Relaxed crystal structures

LuCo3Cr4O12 (Im-3), relaxed in r2SCAN:
{"group": "Im-3", "cell": {"a": 7.26}, "sites": [["Lu", "2a", 0, 0, 0], ["Co", "6b", 0, 0.5, 0.5], ["Cr", "8c", 0.25, 0.25, 0.25], ["O", "24g", 0, 0.1718, 0.3073]]}

KCo3Ru4O12 (Im-3), relaxed in r2SCAN+U:
{"group": "Im-3", "cell": {"a": 7.464}, "sites": [["K", "2a", 0, 0, 0], ["Co", "6b", 0, 0.5, 0.5], ["Ru", "8c", 0.25, 0.25, 0.25], ["O", "24g", 0, 0.183, 0.3142]]}

CaMn4Fe3O12 (Im-3), relaxed in r2SCAN:
{"group": "Im-3", "cell": {"a": 7.301}, "sites": [["Ca", "2a", 0, 0, 0], ["Fe", "6b", 0, 0.5, 0.5], ["Mn", "8c", 0.25, 0.25, 0.25], ["O", "24g", 0, 0.1865, 0.3037]]}

KCo3Os4O12 (Im-3), relaxed in r2SCAN:
{"group": "Im-3", "cell": {"a": 7.477}, "sites": [["K", "2a", 0, 0, 0], ["Co", "6b", 0, 0.5, 0.5], ["Os", "8c", 0.25, 0.25, 0.25], ["O", "24g", 0, 0.1811, 0.3164]]}

RbCo3Ru4O12 (Im-3), relaxed in r2SCAN:
{"group": "Im-3", "cell": {"a": 7.449}, "sites": [["Rb", "2a", 0, 0, 0], ["Co", "6b", 0, 0.5, 0.5], ["Ru", "8c", 0.25, 0.25, 0.25], ["O", "24g", 0, 0.1793, 0.3215]]}

AgCo3Ru4O12 (Im-3), relaxed in r2SCAN:
{"group": "Im-3", "cell": {"a": 7.404}, "sites": [["Ag", "2a", 0, 0, 0], ["Co", "6b", 0, 0.5, 0.5], ["Ru", "8c", 0.25, 0.25, 0.25], ["O", "24g", 0, 0.1766, 0.3189]]}

KCo3Ru4O12 (P-1), relaxed in r2SCAN:
{"group": "P-1", "cell": {"a": 6.255, "b": 6.875, "c": 6.535, "alpha": 107.28, "beta": 107.2, "gamma": 106.7}, "sites": [["K", "1a", 0, 0, 0], ["Co", "1h", 0.5, 0.5, 0.5], ["Co", "2i", 0.8113, 0.3587, 0.2373], ["Ru", "2i", 0.2438, 0.8097, 0.4095], ["Ru", "2i", 0.3989, 0.2598, 0.8128], ["O", "2i", 0.2829, 0.9262, 0.7368], ["O", "2i", 0.7314, 0.286, 0.9036], ["O", "2i", 0.9224, 0.7683, 0.2841], ["O", "2i", 0.6028, 0.8525, 0.5164], ["O", "2i", 0.5001, 0.5763, 0.8325], ["O", "2i", 0.8294, 0.4915, 0.5911]]}

KCo3Ru4O12 (P-1), no spin, relaxed in r2SCAN:
{"group": "P-1", "cell": {"a": 6.097, "b": 6.38, "c": 6.397, "alpha": 107.32, "beta": 104.47, "gamma": 105.43}, "sites": [["K", "1a", 0, 0, 0], ["Co", "1h", 0.5, 0.5, 0.5], ["Co", "2i", 0.8144, 0.402, 0.2679], ["Ru", "2i", 0.2515, 0.7958, 0.3729], ["Ru", "2i", 0.4193, 0.2505, 0.8053], ["O", "2i", 0.2521, 0.897, 0.6921], ["O", "2i", 0.7435, 0.2599, 0.9491], ["O", "2i", 0.8948, 0.7058, 0.2586], ["O", "2i", 0.6017, 0.8277, 0.5239], ["O", "2i", 0.5054, 0.594, 0.8205], ["O", "2i", 0.8312, 0.5142, 0.5911]]}
